Relaxed structures from a DFT study of these cases:
- an O vacancy near the interface of amorphous SiO2 on amorphous InGaZnO4
- an O vacancy with added H near the interface of amorphous SiO2 on amorphous InGaZnO4

They can include metastable forms and reference structures, such as a clean host or a free molecule. Learned potentials proposed many of the starting structures, and made any amorphous part.

A periodic cell (Ga20In20O150Si35Zn20), relaxed in r2SCAN:
245
Lattice="11 0 0 0 11 0 0 0 26.3236" pbc="T T T"
O 4.756 10.325 0.019
Si 9.3 10.083 0.124
O 7.612 10.006 0.185
O 9.785 0.559 0.374
O 6.741 1.919 0.377
O 4.645 3.761 0.549
Zn 0.482 5.809 0.546
O 1.54 7.517 0.482
Zn 8.861 2.149 0.581
Ga 6.264 0.196 0.714
O 2.159 2.538 0.707
O 2.108 10.471 0.79
In 5.396 5.82 0.91
O 9.586 6.045 0.983
O 6.665 7.467 1.13
O 9.977 9.064 1.211
In 8.639 7.544 1.939
Ga 0.884 8.738 1.899
Zn 2.994 3.913 1.968
O 9.052 3.301 2.107
In 1.902 1.038 2.176
O 1.083 4.781 2.16
O 6.022 10.83 2.47
O 4.274 5.445 2.647
Zn 4.596 9.414 2.667
Ga 10.694 3.667 2.806
O 2.665 8.487 2.806
O 5.983 2.901 3.116
O 10.923 7.513 3.091
O 0.701 10.273 3.144
O 0.443 2.063 3.271
O 3.495 10.961 3.325
O 3.126 2.561 3.426
Zn 7.847 2.573 3.396
Ga 5.563 4.575 3.736
Zn 3.639 7.028 3.712
O 8.127 8.569 3.67
O 7.021 5.707 3.849
Zn 7.421 10.335 3.784
Zn 0.802 5.958 3.865
In 5.028 1.259 3.984
O 8.543 0.904 4.119
Ga 2.233 9.868 4.129
O 5.095 8.268 4.219
O 10.37 4.591 4.444
In 10.618 0.655 4.586
Zn 6.81 7.465 4.84
In 9.937 8.25 4.794
O 2.396 6.188 4.933
Ga 2.51 2.224 5.146
O 6.213 10.94 5.243
In 8.414 4.998 5.311
O 1.683 0.582 5.411
O 4.776 4.621 5.398
O 7.314 3.214 5.519
O 2.589 9.062 5.697
O 10.155 10.002 5.783
O 4.197 1.877 5.892
O 8.591 6.995 5.877
Zn 5.029 9.402 5.894
O 0.186 7.114 6.118
In 7.937 1.237 6.231
O 10.12 1.92 6.236
Zn 10.859 3.723 6.242
Ga 3.152 4.998 6.226
O 1.85 3.596 6.254
Ga 1.915 7.561 6.513
Ga 5.669 3.545 6.669
O 6.166 8.006 6.866
O 9.448 4.812 7.274
In 1.999 10.537 7.278
O 3.13 6.443 7.409
O 6.161 1.858 7.475
Ga 9.933 6.711 7.46
O 4.216 10.166 7.52
Ga 4.536 0.987 7.62
O 6.544 4.942 7.667
Zn 9.882 9.967 7.69
O 4.03 3.981 7.819
O 7.88 10.687 7.795
Zn 5.25 6.604 7.963
Ga 7.405 8.83 7.954
Zn 10.482 1.754 8.239
O 1.604 8.652 8.182
O 2.786 1.322 8.308
O 9.15 8.226 8.285
O 8.599 2.227 8.375
O 0.282 0.011 8.489
Ga 2.464 3.142 8.457
Ga 7.977 4.006 8.488
O 0.624 3.322 8.806
O 0.282 6.258 8.774
Ga 7.057 1.172 9.096
In 2.19 7.034 9.43
O 4.347 7.534 9.489
O 5.156 0.632 9.575
Ga 10.744 4.755 9.621
Zn 5.041 4.139 9.723
O 6.787 8.9 9.698
In 4.735 9.547 9.691
O 6.686 3.108 9.752
O 8.889 4.789 9.938
Zn 0.907 9.748 10.005
O 3.353 3.207 10.204
O 7.74 0.583 10.733
In 3.295 1.192 10.71
O 6.06 5.712 10.671
O 2.837 10.171 10.695
O 3.067 5.758 10.829
In 8.383 9.534 10.88
O 1.283 8.107 11.143
O 10.356 10.317 11.091
Ga 7.836 5.758 11.183
Ga 4.614 6.676 11.299
O 0.303 4.968 11.386
O 1.43 2.164 11.537
In 7.64 2.554 11.501
Zn 2.163 4.167 11.527
O 8.897 7.195 11.666
O 4.686 8.446 12.045
O 9.585 2.319 12.054
Ga 10.512 0.762 12.177
O 5.783 2.482 12.416
In 0.153 6.901 12.398
Zn 10.042 4.024 12.579
O 7.779 4.471 12.568
In 2.646 8.987 12.674
O 3.615 0.987 12.84
O 7.512 9.422 12.823
O 1.004 1.678 12.878
O 4.526 5.711 13.156
Si 5.066 1.418 13.435
O 2.363 4.255 13.547
O 2.139 6.931 13.489
Zn 8.431 7.824 13.491
Ga 5.723 9.075 13.492
O 5.907 0.076 13.698
In 5.928 4.203 13.735
Zn 7.854 0.115 13.796
O 10.268 5.453 13.788
O 10.28 8.277 13.839
O 1.275 9.999 13.85
O 9.815 10.969 13.753
Si 3.072 5.691 13.954
In 2.534 2.288 14.263
Si 10.783 9.738 14.333
O 6.651 7.58 14.366
O 7.833 2.008 14.492
O 4.104 9.179 14.533
O 4.691 2.464 14.635
Si 9.814 5.466 15.319
Si 8.891 2.453 15.531
O 6.452 5.086 15.468
O 3.397 5.686 15.557
O 8.64 6.534 15.599
Si 6.983 6.575 15.617
O 9.281 3.952 15.703
O 10.425 9.881 15.937
O 1.881 2.029 16.13
Si 4.066 9.673 16.083
O 0.105 5.72 16.212
O 5.415 10.541 16.32
O 9.757 1.455 16.392
O 2.781 10.572 16.454
O 7.924 10.709 16.605
Si 9.529 10.86 16.832
O 4.393 3.744 17.035
O 6.548 7.276 16.999
Si 3.573 5.126 17.066
O 4.168 8.457 17.133
Si 2.437 0.981 17.206
Si 6.505 0.17 17.295
O 6.319 1.795 17.331
O 2.097 4.918 17.715
Si 0.604 5.529 17.723
Si 4.967 2.54 17.926
Si 5.216 7.49 17.892
O 3.796 1.428 17.998
O 4.414 6.103 18.05
O 1.311 0.774 18.341
O 0.581 7.024 18.344
O 9.925 10.694 18.372
O 10.58 4.557 18.52
O 6.433 10.621 18.805
Si 10.95 0.671 19.181
O 10.131 2.062 19.293
O 5.769 8.113 19.29
O 5.386 3.107 19.385
O 2.618 8.136 19.65
Si 10.366 3.575 19.791
Si 1.175 7.412 19.782
Si 5.881 9.612 19.938
O 3.152 4.013 20.407
O 4.363 9.964 20.387
O 0.284 0.071 20.627
O 1.367 6.036 20.592
O 0.195 8.431 20.565
O 0.694 3.52 20.69
Si 4.731 3.845 20.66
O 9.118 4.091 20.693
O 5.299 5.349 20.872
Si 3.356 8.827 20.925
Si 1.817 4.578 21.099
O 6.773 9.748 21.261
Si 0.644 9.729 21.445
O 4.078 7.638 21.763
O 2.22 9.582 21.788
O 4.977 2.971 21.99
Si 5.054 6.389 22.091
Si 8.829 3.956 22.285
O 6.515 6.961 22.407
O 7.543 3.024 22.523
O 1.976 4.711 22.685
O 8.928 8.028 22.832
O 10.881 9.779 22.839
Si 6.794 10.351 22.789
O 6.104 0.813 22.854
Si 6.116 2.411 22.99
O 10.175 3.412 22.985
O 8.556 5.404 23
O 8.377 10.595 23.098
Si 7.88 6.876 23.228
O 4.42 5.546 23.344
Si 9.447 9.444 23.456
O 6.125 9.348 23.834
Si 2.954 5.074 23.906
O 5.762 2.875 24.498
Si 10.584 3.445 24.562
O 2.383 6.38 24.688
O 0.757 2.361 24.79
O 2.986 3.716 24.79
O 7.601 6.92 24.826
O 2.83 9.116 25.048
O 9.649 9.352 25.039
O 3.004 0.948 25.098
O 10.923 4.938 25.14
O 9.147 3.175 25.303
Si 2.258 2.387 25.42
In 8.717 5.264 25.658
Si 2.753 7.608 25.69
In 6.205 8.468 25.655
Si 3.154 10.502 25.875
Si 5.946 3.226 26.072
O 4.304 7.312 26.172
O 6.868 4.57 26.268
